Relaxed structures from a DFT study of an adlayer of Al(CH3) on Ru(10-11)

They can include metastable forms and reference structures, such as a clean host or a free molecule. Learned potentials proposed many of the starting structures, and made any amorphous part.

A slab (Al11C11H33Ru56), relaxed in rev-vdW-DF2 with the first 28 atoms held:
111
Lattice="9.7555 0 0 -4.8777 9.4871 0 0 0 25" pbc="T T F"
Ru 3.493 0 6
Ru 8.371 1.355 6
Ru 3.493 2.711 6
Ru -1.385 4.066 6
Ru 3.493 5.421 6
Ru -1.385 6.777 6
Ru 3.493 8.132 6
Ru 0.866 0 6.343
Ru 5.743 1.355 6.343
Ru 0.866 2.711 6.343
Ru 5.744 4.066 6.343
Ru 0.866 5.421 6.343
Ru 5.744 6.777 6.343
Ru 0.866 8.132 6.343
Ru 7.241 0 8.058
Ru 2.363 1.355 8.058
Ru 7.241 2.711 8.058
Ru 2.363 4.066 8.058
Ru -2.515 5.421 8.058
Ru 2.363 6.777 8.058
Ru -2.515 8.132 8.058
Ru 4.614 0 8.401
Ru -0.264 1.355 8.401
Ru 4.614 2.711 8.401
Ru -0.264 4.066 8.401
Ru 4.614 5.421 8.401
Ru -0.264 6.777 8.401
Ru 4.614 8.132 8.401
Ru 6.114 6.775 10.021
Ru 1.21 2.724 10.113
Ru 6.091 4.069 10.12
Ru 1.204 5.427 10.132
Ru -3.664 9.474 10.062
Ru 6.092 1.356 10.158
Ru 1.207 8.137 10.164
Ru 8.329 0.022 10.449
Ru 3.443 6.773 10.443
Ru 3.508 1.336 10.525
Ru -1.398 2.747 10.499
Ru 3.478 4.028 10.477
Ru -1.359 5.448 10.546
Ru -1.367 8.132 10.562
Ru 5.04 5.47 12.035
Ru 5.045 8.096 12
Ru 0.166 1.331 12.079
Ru 5.003 0.009 12.291
Ru 5.033 2.722 12.255
Ru 0.148 4.068 12.269
Ru 0.128 6.786 12.349
Ru 2.297 0.01 12.483
Ru 2.377 2.728 12.479
Ru 7.251 4.061 12.486
Ru 2.405 5.442 12.469
Ru -2.603 6.786 12.522
Ru 2.449 8.116 12.517
Ru 7.305 1.346 12.567
Al 4.031 4.301 13.944
Al -0.808 2.555 14.042
Al 4.221 9.281 13.956
Al 3.705 1.439 14.111
Al -1.224 5.401 14.094
Al -1.191 8.138 14.083
Al 6.358 0.029 14.462
Al 6.336 2.893 14.497
Al 1.484 3.921 14.496
Al 1.821 6.749 14.487
H 5.468 7.67 15.066
H 5.763 5.394 15.159
H 4.24 6.278 15.437
C 4.712 5.298 15.518
C 5.213 8.635 15.551
H -3.656 9.275 15.593
H -0.513 8.834 15.929
H 0.546 1.562 16
C -0.449 2.009 15.951
C 3.613 1.656 16.09
H -1.001 4.276 16.118
Al -2.73 6.8 16.076
H 8.587 1.227 16.202
C -1.119 5.361 16.19
H -0.13 5.828 16.249
H 3.707 2.718 16.319
C -1.331 8.226 16.346
H 2.599 1.358 16.392
C 6.473 0.137 16.472
C 6.437 3.207 16.49
C 1.691 3.891 16.514
H 4.659 4.943 16.547
C 2.154 6.808 16.465
H 4.754 8.517 16.536
H 2.853 7.627 16.649
H 4.318 1.127 16.727
H 6.6 4.261 16.702
H 6.185 1.115 16.84
H -0.507 2.748 16.755
H 2.707 4.189 16.785
H 2.636 5.903 16.817
H 2.639 9.468 16.771
H 1.553 2.888 16.911
H -1.953 8.962 16.865
H 7.254 2.659 16.962
H 5.507 2.936 17.002
H 1.017 8.886 17.026
H 1.006 4.55 17.051
H 1.279 6.978 17.105
H -0.796 7.637 17.107
H -1.535 5.459 17.207
C 6.224 6.702 17.898
H 5.136 6.854 17.913
H 6.414 5.739 18.401
H -3.083 7.489 18.529

A slab (Al11C11H33Ru56), relaxed in rev-vdW-DF2 with the first 28 atoms held:
111
Lattice="9.7555 0 0 -4.8777 9.4871 0 0 0 25" pbc="T T F"
Ru 3.493 0 6
Ru 8.371 1.355 6
Ru 3.493 2.711 6
Ru -1.385 4.066 6
Ru 3.493 5.421 6
Ru -1.385 6.777 6
Ru 3.493 8.132 6
Ru 0.866 0 6.343
Ru 5.743 1.355 6.343
Ru 0.866 2.711 6.343
Ru 5.744 4.066 6.343
Ru 0.866 5.421 6.343
Ru 5.744 6.777 6.343
Ru 0.866 8.132 6.343
Ru 7.241 0 8.058
Ru 2.363 1.355 8.058
Ru 7.241 2.711 8.058
Ru 2.363 4.066 8.058
Ru -2.515 5.421 8.058
Ru 2.363 6.777 8.058
Ru -2.515 8.132 8.058
Ru 4.614 0 8.401
Ru -0.264 1.355 8.401
Ru 4.614 2.711 8.401
Ru -0.264 4.066 8.401
Ru 4.614 5.421 8.401
Ru -0.264 6.777 8.401
Ru 4.614 8.132 8.401
Ru 6.088 1.353 10.128
Ru 1.21 2.727 10.081
Ru 6.103 4.063 10.082
Ru 6.094 6.765 10.089
Ru -3.664 9.483 10.069
Ru 1.213 5.435 10.165
Ru 1.209 8.13 10.18
Ru 8.334 0.017 10.457
Ru 3.498 1.32 10.485
Ru -1.38 2.736 10.461
Ru 3.481 4.049 10.466
Ru -1.369 5.446 10.539
Ru 3.454 6.776 10.467
Ru -1.384 8.127 10.569
Ru 0.152 1.372 12.09
Ru 5.009 5.393 12.101
Ru 5.028 8.124 12.059
Ru 5.002 2.716 12.152
Ru 5.011 0.025 12.297
Ru 0.143 4.057 12.275
Ru 0.127 6.784 12.309
Ru 2.364 2.716 12.409
Ru 7.258 4.043 12.434
Ru 2.296 0.038 12.464
Ru 7.296 1.355 12.467
Ru 2.407 5.399 12.535
Ru -2.601 6.789 12.579
Ru 2.439 8.148 12.598
Al 3.779 1.548 14.044
Al 4.178 6.671 13.992
Al 4.279 9.457 14.005
Al -1.092 2.669 14.093
Al -1.169 5.399 14.052
Al -1.161 8.192 14.052
Al 5.601 4.053 14.223
Al 6.392 0.252 14.472
Al 1.712 3.889 14.462
Al 1.472 6.803 14.492
H -3.822 8.529 15.506
H 1.059 0.808 15.69
C -4.462 9.405 15.699
H -0.232 4.764 15.792
H -0.492 9.069 15.887
C 3.717 1.755 16.005
C 4.252 6.578 15.953
Al -2.484 6.787 15.97
C -1.071 2.442 16.07
H 3.716 2.818 16.188
C 5.631 3.96 16.203
C -1.073 5.346 16.199
C -1.343 8.442 16.175
H 8.653 1.39 16.32
H 3.557 5.824 16.325
H 5.22 6.242 16.317
H 2.754 1.379 16.354
C 6.551 0.374 16.474
H 5.863 2.93 16.478
H 7.77 2.883 16.469
C 1.734 3.802 16.492
C 1.466 6.946 16.494
H 4.051 7.52 16.461
H -2.132 9.131 16.468
H 4.492 1.328 16.639
H -0.231 2.86 16.615
H 4.691 4.221 16.693
H 6.387 4.59 16.669
H 4.837 9.299 16.689
H 6.547 1.412 16.806
H 1.676 2.762 16.82
H -1.625 4.61 16.78
H 2.29 7.587 16.788
H 2.647 9.445 16.76
H 2.686 4.203 16.866
H -0.552 6.008 16.895
H 0.579 7.39 16.929
H 0.949 4.337 17.028
H 1.633 5.987 16.979
H -0.972 7.976 17.095
H 0.927 9.326 17.064
C -3.093 6.845 17.884
H -3.635 7.783 18.08
H 6.029 6.018 18.23
H -2.182 6.849 18.509

A slab (Al11C11H33Ru56), relaxed in rev-vdW-DF2 with the first 28 atoms held:
111
Lattice="9.7555 0 0 -4.8777 9.4871 0 0 0 25" pbc="T T F"
Ru 3.493 0 6
Ru 8.371 1.355 6
Ru 3.493 2.711 6
Ru -1.385 4.066 6
Ru 3.493 5.421 6
Ru -1.385 6.777 6
Ru 3.493 8.132 6
Ru 0.866 0 6.343
Ru 5.743 1.355 6.343
Ru 0.866 2.711 6.343
Ru 5.744 4.066 6.343
Ru 0.866 5.421 6.343
Ru 5.744 6.777 6.343
Ru 0.866 8.132 6.343
Ru 7.241 0 8.058
Ru 2.363 1.355 8.058
Ru 7.241 2.711 8.058
Ru 2.363 4.066 8.058
Ru -2.515 5.421 8.058
Ru 2.363 6.777 8.058
Ru -2.515 8.132 8.058
Ru 4.614 0 8.401
Ru -0.264 1.355 8.401
Ru 4.614 2.711 8.401
Ru -0.264 4.066 8.401
Ru 4.614 5.421 8.401
Ru -0.264 6.777 8.401
Ru 4.614 8.132 8.401
Ru 1.238 2.69 10.039
Ru 6.092 4.05 10.127
Ru 1.228 5.452 10.082
Ru 6.093 6.78 10.094
Ru -3.648 9.485 10.087
Ru 6.081 1.36 10.184
Ru 1.214 8.145 10.178
Ru 8.321 2.713 10.437
Ru 8.319 0.005 10.469
Ru 3.486 4.031 10.489
Ru -1.394 5.468 10.463
Ru 3.452 6.77 10.455
Ru 3.495 1.347 10.56
Ru -1.384 8.151 10.565
Ru 0.17 1.364 12.029
Ru 0.181 4.05 11.969
Ru 4.988 5.411 12.091
Ru 5.035 8.122 12.062
Ru 5.019 0.017 12.303
Ru 5.011 2.749 12.309
Ru 0.18 6.786 12.266
Ru 2.312 2.716 12.485
Ru 2.391 5.425 12.486
Ru -2.54 6.748 12.465
Ru 7.32 1.385 12.591
Ru 7.29 4.12 12.557
Ru 2.464 8.149 12.628
Ru -2.609 9.478 12.704
Al -0.612 2.706 13.91
Al -0.652 5.2 13.891
Al 9.267 0.048 14.007
Al 4.201 6.799 14.002
Al -1.043 8.08 14.03
Al 3.759 1.386 14.07
Al 3.67 4.108 14.123
H -2.99 6.534 14.239
C -2.763 5.375 14.334
Al 6.37 2.81 14.48
Al 1.577 6.651 14.526
Al 1.523 9.479 14.507
H 6.033 5.099 14.796
H -2.107 5.388 15.247
H 0.954 3.521 15.646
C -0.116 3.775 15.607
Al -2.63 9.399 15.683
H 5.607 7.797 15.837
C 9.274 0.748 15.894
H -0.107 4.852 15.88
H -0.779 6.801 15.86
C 4.836 7.019 15.889
H 8.356 1.326 16.043
H 4.506 2.05 16.007
H 0.344 1.427 16.148
C 3.561 4.275 16.12
C -1.465 7.622 16.101
C 3.678 1.357 16.205
H 3.446 5.32 16.377
H 5.301 6.141 16.354
H -2.384 7.122 16.435
C 6.588 3.186 16.475
H -0.635 3.343 16.468
H 2.646 3.772 16.458
C 1.537 9.424 16.518
C 1.468 6.431 16.552
H 4.089 7.406 16.592
H 4.38 3.898 16.731
H 6.678 4.263 16.689
H 4.382 9.462 16.666
H 2.953 1.97 16.752
H 2.44 8.889 16.83
H 4.125 0.646 16.905
H 7.495 2.711 16.867
H 1.447 5.382 16.855
H 0.692 8.875 16.937
H 6.439 0.919 16.994
H 2.378 6.856 16.989
H -0.996 8.081 16.976
H 5.783 2.815 17.12
H 0.643 6.929 17.06
C -3.18 9.362 17.643
H -3.894 8.57 17.91
H 1.278 0.833 17.985
H -2.265 9.186 18.233

A slab (Al11C11H33Ru56), relaxed in rev-vdW-DF2 with the first 28 atoms held:
111
Lattice="9.7555 0 0 -4.8777 9.4871 0 0 0 25" pbc="T T F"
Ru 3.493 0 6
Ru 8.371 1.355 6
Ru 3.493 2.711 6
Ru -1.385 4.066 6
Ru 3.493 5.421 6
Ru -1.385 6.777 6
Ru 3.493 8.132 6
Ru 0.866 0 6.343
Ru 5.743 1.355 6.343
Ru 0.866 2.711 6.343
Ru 5.744 4.066 6.343
Ru 0.866 5.421 6.343
Ru 5.744 6.777 6.343
Ru 0.866 8.132 6.343
Ru 7.241 0 8.058
Ru 2.363 1.355 8.058
Ru 7.241 2.711 8.058
Ru 2.363 4.066 8.058
Ru -2.515 5.421 8.058
Ru 2.363 6.777 8.058
Ru -2.515 8.132 8.058
Ru 4.614 0 8.401
Ru -0.264 1.355 8.401
Ru 4.614 2.711 8.401
Ru -0.264 4.066 8.401
Ru 4.614 5.421 8.401
Ru -0.264 6.777 8.401
Ru 4.614 8.132 8.401
Ru 1.202 0.005 10.081
Ru 6.096 1.358 10.143
Ru 1.214 2.723 10.092
Ru 6.088 4.059 10.096
Ru 1.227 5.422 10.15
Ru 6.082 6.767 10.082
Ru 1.224 8.142 10.165
Ru 8.341 0.02 10.483
Ru 3.5 1.321 10.482
Ru -1.384 2.736 10.468
Ru 3.49 4.045 10.486
Ru -1.375 5.428 10.502
Ru 3.462 6.776 10.469
Ru -1.389 8.141 10.523
Ru 0.143 1.381 12.124
Ru 4.997 5.408 12.145
Ru 5.009 8.118 12.099
Ru 4.993 2.699 12.2
Ru 0.153 6.785 12.18
Ru 5.023 0.02 12.277
Ru 0.149 4.055 12.261
Ru 2.376 2.698 12.428
Ru 7.238 4.048 12.433
Ru -2.583 6.789 12.445
Ru 2.29 0.026 12.451
Ru 7.303 1.362 12.516
Ru 2.408 5.398 12.532
Ru 2.436 8.145 12.617
Al -1.146 5.445 13.917
Al -1.153 8.148 13.925
Al 3.73 1.469 14.131
Al 4.106 6.662 14.102
Al 4.36 9.47 14.079
Al -1.125 2.739 14.163
Al 5.578 4.053 14.267
Al 1.346 6.751 14.428
Al 6.389 0.189 14.497
Al 1.726 3.887 14.458
C 0.338 0.062 15.878
H 0.845 1.029 15.937
H -3.777 8.755 15.876
C 3.659 1.092 16.099
C 4.013 6.755 16.095
C -1.079 2.96 16.155
C 5.684 4.106 16.239
C 0.49 6.695 16.257
H 4.076 0.123 16.404
H 2.604 1.067 16.382
C 1.957 3.769 16.423
H -0.121 5.795 16.438
H 3.467 7.647 16.427
C 6.572 0.271 16.479
H -1.224 4.003 16.48
H 6.405 4.887 16.532
H 3.491 5.887 16.513
H -0.181 7.547 16.453
H 7.848 2.386 16.582
H -0.167 2.602 16.634
H 6.062 3.152 16.621
H 5.012 6.788 16.552
H 4.149 1.861 16.712
H 3.011 3.958 16.656
H 4.554 9.439 16.748
H 7.63 0.213 16.752
H 1.737 2.769 16.806
H 4.748 4.324 16.758
H 6.183 1.219 16.87
H 1.35 4.478 16.995
H 1.275 6.711 17.031
H 1.174 8.957 17.014
H -2.481 7.418 17.243
C -2.585 7.481 18.341
H -2.882 6.477 18.687
H -1.578 7.69 18.739
H 2.565 1.477 18.872
Al -3.887 8.871 18.874
H 0.861 1.977 19.034
H 3.703 7.409 18.96
H 3.287 9.131 19.164
C 1.595 1.204 19.313
C 4.039 8.361 19.398
H 1.711 1.276 20.41
H 4.017 8.235 20.496

A slab (Al12C12H36Ru56), relaxed in rev-vdW-DF2 with the first 28 atoms held:
116
Lattice="9.7555 0 0 -4.8777 9.4871 0 0 0 25" pbc="T T F"
Ru 3.493 0 6
Ru 8.371 1.355 6
Ru 3.493 2.711 6
Ru -1.385 4.066 6
Ru 3.493 5.421 6
Ru -1.385 6.777 6
Ru 3.493 8.132 6
Ru 0.866 0 6.343
Ru 5.743 1.355 6.343
Ru 0.866 2.711 6.343
Ru 5.744 4.066 6.343
Ru 0.866 5.421 6.343
Ru 5.744 6.777 6.343
Ru 0.866 8.132 6.343
Ru 7.241 0 8.058
Ru 2.363 1.355 8.058
Ru 7.241 2.711 8.058
Ru 2.363 4.066 8.058
Ru -2.515 5.421 8.058
Ru 2.363 6.777 8.058
Ru -2.515 8.132 8.058
Ru 4.614 0 8.401
Ru -0.264 1.355 8.401
Ru 4.614 2.711 8.401
Ru -0.264 4.066 8.401
Ru 4.614 5.421 8.401
Ru -0.264 6.777 8.401
Ru 4.614 8.132 8.401
Ru 6.12 4.074 10.036
Ru 1.214 0.011 10.094
Ru 6.093 1.361 10.128
Ru 1.204 2.718 10.13
Ru 1.2 5.431 10.148
Ru 6.104 6.754 10.085
Ru 1.211 8.128 10.136
Ru 3.449 4.056 10.444
Ru 3.456 6.785 10.447
Ru 8.347 0.043 10.496
Ru 3.483 1.328 10.477
Ru -1.366 2.734 10.534
Ru -1.373 8.107 10.531
Ru -1.383 5.421 10.577
Ru 5.051 5.386 12.022
Ru 5.04 8.115 12.047
Ru 5.048 2.772 12.054
Ru 0.161 1.354 12.224
Ru 0.167 9.483 12.226
Ru 0.124 4.069 12.298
Ru 0.123 6.775 12.298
Ru 2.385 0.018 12.463
Ru 7.262 1.364 12.523
Ru 2.407 2.731 12.483
Ru 2.417 5.393 12.474
Ru 2.415 8.113 12.536
Ru 7.165 4.054 12.642
Ru -2.584 6.793 12.568
Al 4.072 1.558 13.844
Al 4.141 6.69 13.86
Al 4.055 9.373 13.963
Al -1.015 2.666 14.111
Al -1.139 5.433 14.085
Al -1.152 8.228 14.064
Al 6.368 0.129 14.471
Al 1.492 1.149 14.492
Al 1.734 4.001 14.469
Al 1.498 6.77 14.456
Al 6.004 3.389 14.921
H 4.264 4.597 14.964
H 5.8 5.551 15.104
C 4.713 5.538 15.323
H 5.456 8.063 15.6
H 3.437 1.573 15.658
C 4.37 2.174 15.726
C 4.479 8.56 15.737
H -0.083 5.027 15.896
H 3.909 3.104 16.047
Al -2.428 6.905 15.956
H 3.763 7.777 15.991
C -0.839 2.447 16.085
C -0.925 8.347 16.208
H -0.889 9.43 16.151
H 8.912 1.393 16.345
C -1.044 5.423 16.255
H 0.087 7.962 16.295
C 6.637 0.414 16.449
H 4.531 5.676 16.387
C 1.707 0.813 16.522
H 8.024 2.864 16.547
C 1.957 3.949 16.494
C 1.827 6.815 16.465
H 6.775 1.479 16.602
H 4.874 1.725 16.577
H 0.014 2.921 16.561
H 4.563 9.171 16.636
H -1.559 4.571 16.677
H 2.779 6.324 16.67
H -3.154 9.225 16.668
H 2.023 2.922 16.842
H 2.883 4.455 16.79
H 2.673 9.436 16.816
H 1.913 7.826 16.852
C 6.116 3.722 17.018
H 5.819 0.095 17.103
H 0.844 1.186 17.076
H 2.582 1.192 17.058
H 1.167 4.419 17.084
H -0.708 6.053 17.091
H 1.094 6.304 17.088
H -1.36 8.2 17.215
H 5.077 3.868 17.345
H 6.631 4.618 17.361
H 6.494 2.892 17.633
C -3.31 6.962 17.762
H 5.456 6.501 17.859
H -3.407 7.998 18.12
H -2.64 6.439 18.468

A slab (Al12C12H36Ru56), relaxed in rev-vdW-DF2 with the first 28 atoms held:
116
Lattice="9.7555 0 0 -4.8777 9.4871 0 0 0 25" pbc="T T F"
Ru 3.493 0 6
Ru 8.371 1.355 6
Ru 3.493 2.711 6
Ru -1.385 4.066 6
Ru 3.493 5.421 6
Ru -1.385 6.777 6
Ru 3.493 8.132 6
Ru 0.866 0 6.343
Ru 5.743 1.355 6.343
Ru 0.866 2.711 6.343
Ru 5.744 4.066 6.343
Ru 0.866 5.421 6.343
Ru 5.744 6.777 6.343
Ru 0.866 8.132 6.343
Ru 7.241 0 8.058
Ru 2.363 1.355 8.058
Ru 7.241 2.711 8.058
Ru 2.363 4.066 8.058
Ru -2.515 5.421 8.058
Ru 2.363 6.777 8.058
Ru -2.515 8.132 8.058
Ru 4.614 0 8.401
Ru -0.264 1.355 8.401
Ru 4.614 2.711 8.401
Ru -0.264 4.066 8.401
Ru 4.614 5.421 8.401
Ru -0.264 6.777 8.401
Ru 4.614 8.132 8.401
Ru 6.133 4.061 10.042
Ru 1.208 0.013 10.105
Ru 6.115 1.384 10.129
Ru 1.202 5.421 10.148
Ru 6.097 6.761 10.102
Ru 1.229 8.13 10.102
Ru 1.192 2.707 10.151
Ru 3.443 4.06 10.437
Ru 8.364 0.033 10.48
Ru 3.469 1.346 10.453
Ru 3.47 6.796 10.455
Ru -1.397 8.097 10.485
Ru -1.381 2.729 10.554
Ru -1.385 5.419 10.574
Ru 5.064 5.391 12.032
Ru 5.062 0.006 12.057
Ru 5.046 2.768 12.052
Ru 5.041 8.123 12.092
Ru 0.156 6.781 12.24
Ru 0.086 1.351 12.291
Ru 0.143 4.061 12.3
Ru 2.394 0.032 12.447
Ru 2.409 2.713 12.488
Ru 2.447 5.395 12.482
Ru 2.406 8.117 12.473
Ru 7.19 4.06 12.587
Ru -2.568 6.827 12.642
Ru 7.058 1.336 13.072
Al 4.171 1.463 13.809
Al 4.209 6.621 13.902
Al -0.917 8.273 13.917
Al -1.068 5.456 14.006
Al 3.925 9.323 13.972
Al -0.993 2.711 14.17
Al 1.489 1.187 14.433
Al 1.53 6.841 14.4
Al 1.795 4.042 14.478
Al 5.947 3.191 14.717
Al -2.464 7.1 15.542
H 3.448 1.38 15.602
H 4.077 4.91 15.577
H 5.682 5.536 15.594
C 4.63 5.854 15.635
C 4.293 2.084 15.687
H 4.975 8.477 15.673
H 0.159 9.044 15.705
Al 7.406 0.978 15.752
H -0.243 4.998 15.918
H 3.772 2.979 16.016
C -0.773 8.511 15.973
C 4.016 8.912 16.003
C -1.208 5.503 16.074
H 3.391 8.056 16.228
C -0.968 2.534 16.335
H 0.033 2.969 16.279
H -1.933 4.723 16.253
C 1.598 0.841 16.449
C 1.636 6.913 16.4
H 4.853 1.652 16.515
C 1.874 4.003 16.53
H -1.388 9.251 16.472
H 4.453 6.286 16.622
H -3.295 9.255 16.626
H -0.443 7.802 16.728
H 1.585 7.948 16.729
C 6.023 3.634 16.813
H 2.575 6.488 16.759
H 1.946 2.986 16.916
H -1.582 3.244 16.875
H 2.773 4.532 16.868
H 0.846 6.381 16.927
H 0.763 1.245 17.01
H 2.478 1.222 16.977
H -0.801 1.722 17.05
H -1.042 6.03 17.019
H 4.285 9.382 16.951
H 5.002 3.902 17.1
H 1.048 4.477 17.069
H 6.635 4.435 17.235
H 6.262 2.743 17.396
C -3.14 7.248 17.448
C 6.726 0.567 17.632
H 5.655 7.737 17.643
H 5.645 0.51 17.819
H 6.532 6.227 17.849
H -2.372 7.773 18.04
H 2.28 9.109 17.99
H 7.126 1.349 18.298

A slab (Al12C12H36Ru56), relaxed in rev-vdW-DF2 with the first 28 atoms held:
116
Lattice="9.7555 0 0 -4.8777 9.4871 0 0 0 25" pbc="T T F"
Ru 3.493 0 6
Ru 8.371 1.355 6
Ru 3.493 2.711 6
Ru -1.385 4.066 6
Ru 3.493 5.421 6
Ru -1.385 6.777 6
Ru 3.493 8.132 6
Ru 0.866 0 6.343
Ru 5.743 1.355 6.343
Ru 0.866 2.711 6.343
Ru 5.744 4.066 6.343
Ru 0.866 5.421 6.343
Ru 5.744 6.777 6.343
Ru 0.866 8.132 6.343
Ru 7.241 0 8.058
Ru 2.363 1.355 8.058
Ru 7.241 2.711 8.058
Ru 2.363 4.066 8.058
Ru -2.515 5.421 8.058
Ru 2.363 6.777 8.058
Ru -2.515 8.132 8.058
Ru 4.614 0 8.401
Ru -0.264 1.355 8.401
Ru 4.614 2.711 8.401
Ru -0.264 4.066 8.401
Ru 4.614 5.421 8.401
Ru -0.264 6.777 8.401
Ru 4.614 8.132 8.401
Ru 6.076 1.362 10.062
Ru 6.084 4.074 10.084
Ru 1.218 5.416 10.122
Ru 6.086 6.782 10.137
Ru 1.201 8.129 10.098
Ru 1.229 2.71 10.157
Ru -3.658 9.486 10.159
Ru 8.387 0.013 10.495
Ru 3.46 1.352 10.472
Ru -1.369 2.708 10.493
Ru 3.481 4.083 10.495
Ru -1.378 5.407 10.476
Ru 3.506 6.803 10.492
Ru -1.412 8.117 10.501
Ru 5.028 0.018 12.115
Ru 5.001 2.721 12.136
Ru 0.117 1.346 12.219
Ru 0.155 4.079 12.245
Ru 4.998 5.412 12.181
Ru 0.133 6.757 12.158
Ru 5.017 8.137 12.298
Ru 7.166 1.358 12.399
Ru 7.245 4.067 12.42
Ru 2.375 8.139 12.417
Ru 2.41 2.725 12.543
Ru 2.391 5.434 12.498
Ru -2.497 6.761 12.501
Ru 2.403 0.02 12.591
Al -1.114 2.703 13.884
Al -0.846 8.165 13.916
Al 4.129 1.456 14.099
Al -1.177 5.376 14.14
Al 3.967 6.615 14.113
Al 3.594 9.47 14.095
Al 5.587 4.052 14.243
Al 1.399 6.991 14.334
Al 1.34 1.373 14.447
Al 1.77 4.144 14.505
Al -3.409 7.986 14.505
H 6.655 0.729 15.613
C 7.731 0.695 15.825
C 0.484 7.747 15.975
H -0.444 8.353 16.001
C 4.11 1.306 16.105
H 8.017 1.718 16.127
C -1.097 4.983 16.115
C 3.779 6.894 16.122
C 5.689 3.973 16.235
H -1.468 3.966 16.326
C 0.827 1.421 16.389
H 1.218 8.444 16.4
H 3.504 0.461 16.461
H 3.644 2.199 16.536
H 6.316 3.109 16.502
C 2.005 4.34 16.481
H 2.747 6.927 16.492
C -3.096 7.779 16.473
H 4.24 7.826 16.462
H 5.102 1.212 16.563
H 0.18 2.274 16.632
H 6.162 4.889 16.603
H -0.103 5.029 16.556
H 7.907 0.074 16.718
H 0.267 0.527 16.672
H 4.71 3.854 16.708
H 3.066 4.185 16.701
H -1.738 5.666 16.685
H 4.263 6.073 16.665
H 0.281 6.944 16.694
H -3.421 6.779 16.78
H -2.039 7.862 16.759
H 1.772 5.341 16.862
H 1.718 1.484 17.025
H 1.438 3.626 17.082
H -3.639 8.49 17.105
H 7.398 1.672 18.625
H -1.393 3.172 18.681
H 4.087 1.787 19.067
C 7.514 2.639 19.139
H 3.269 3.371 19.062
H -2.865 6.117 19.119
H 5.111 6.21 19.091
Al 5.859 3.71 19.182
C 4.128 2.812 19.468
C 5.968 5.651 19.5
H 7.815 2.405 20.176
H 3.957 2.736 20.557
H 5.957 5.826 20.591

A slab (Ru56), relaxed in rev-vdW-DF2 with the first 28 atoms held:
56
Lattice="9.7555 0 0 -4.8777 9.4871 0 0 0 25" pbc="T T F"
Ru 3.493 0 6
Ru 8.371 1.355 6
Ru 3.493 2.711 6
Ru -1.385 4.066 6
Ru 3.493 5.421 6
Ru -1.385 6.777 6
Ru 3.493 8.132 6
Ru 0.866 0 6.343
Ru 5.743 1.355 6.343
Ru 0.866 2.711 6.343
Ru 5.744 4.066 6.343
Ru 0.866 5.421 6.343
Ru 5.744 6.777 6.343
Ru 0.866 8.132 6.343
Ru 7.241 0 8.058
Ru 2.363 1.355 8.058
Ru 7.241 2.711 8.058
Ru 2.363 4.066 8.058
Ru -2.515 5.421 8.058
Ru 2.363 6.777 8.058
Ru -2.515 8.132 8.058
Ru 4.614 0 8.401
Ru -0.264 1.355 8.401
Ru 4.614 2.711 8.401
Ru -0.264 4.066 8.401
Ru 4.614 5.421 8.401
Ru -0.264 6.777 8.401
Ru 4.614 8.132 8.401
Ru 1.226 0.009 10.153
Ru 6.104 1.365 10.154
Ru 1.226 2.72 10.154
Ru 6.104 4.074 10.154
Ru 1.226 5.431 10.153
Ru 6.103 6.786 10.154
Ru 1.225 8.141 10.153
Ru 8.355 0.006 10.488
Ru 3.477 1.362 10.487
Ru 8.355 2.716 10.489
Ru 3.477 4.071 10.487
Ru -1.401 5.426 10.488
Ru 3.477 6.783 10.486
Ru -1.401 8.137 10.487
Ru 5.011 0.008 12.146
Ru 0.135 1.363 12.147
Ru 5.014 2.718 12.147
Ru 0.135 4.073 12.147
Ru 5.01 5.428 12.146
Ru 0.134 6.784 12.147
Ru 5.012 8.139 12.147
Ru 2.345 0.007 12.43
Ru 7.222 1.362 12.431
Ru 2.346 2.718 12.431
Ru 7.222 4.075 12.431
Ru 2.345 5.429 12.43
Ru -2.534 6.784 12.43
Ru 2.344 8.14 12.43
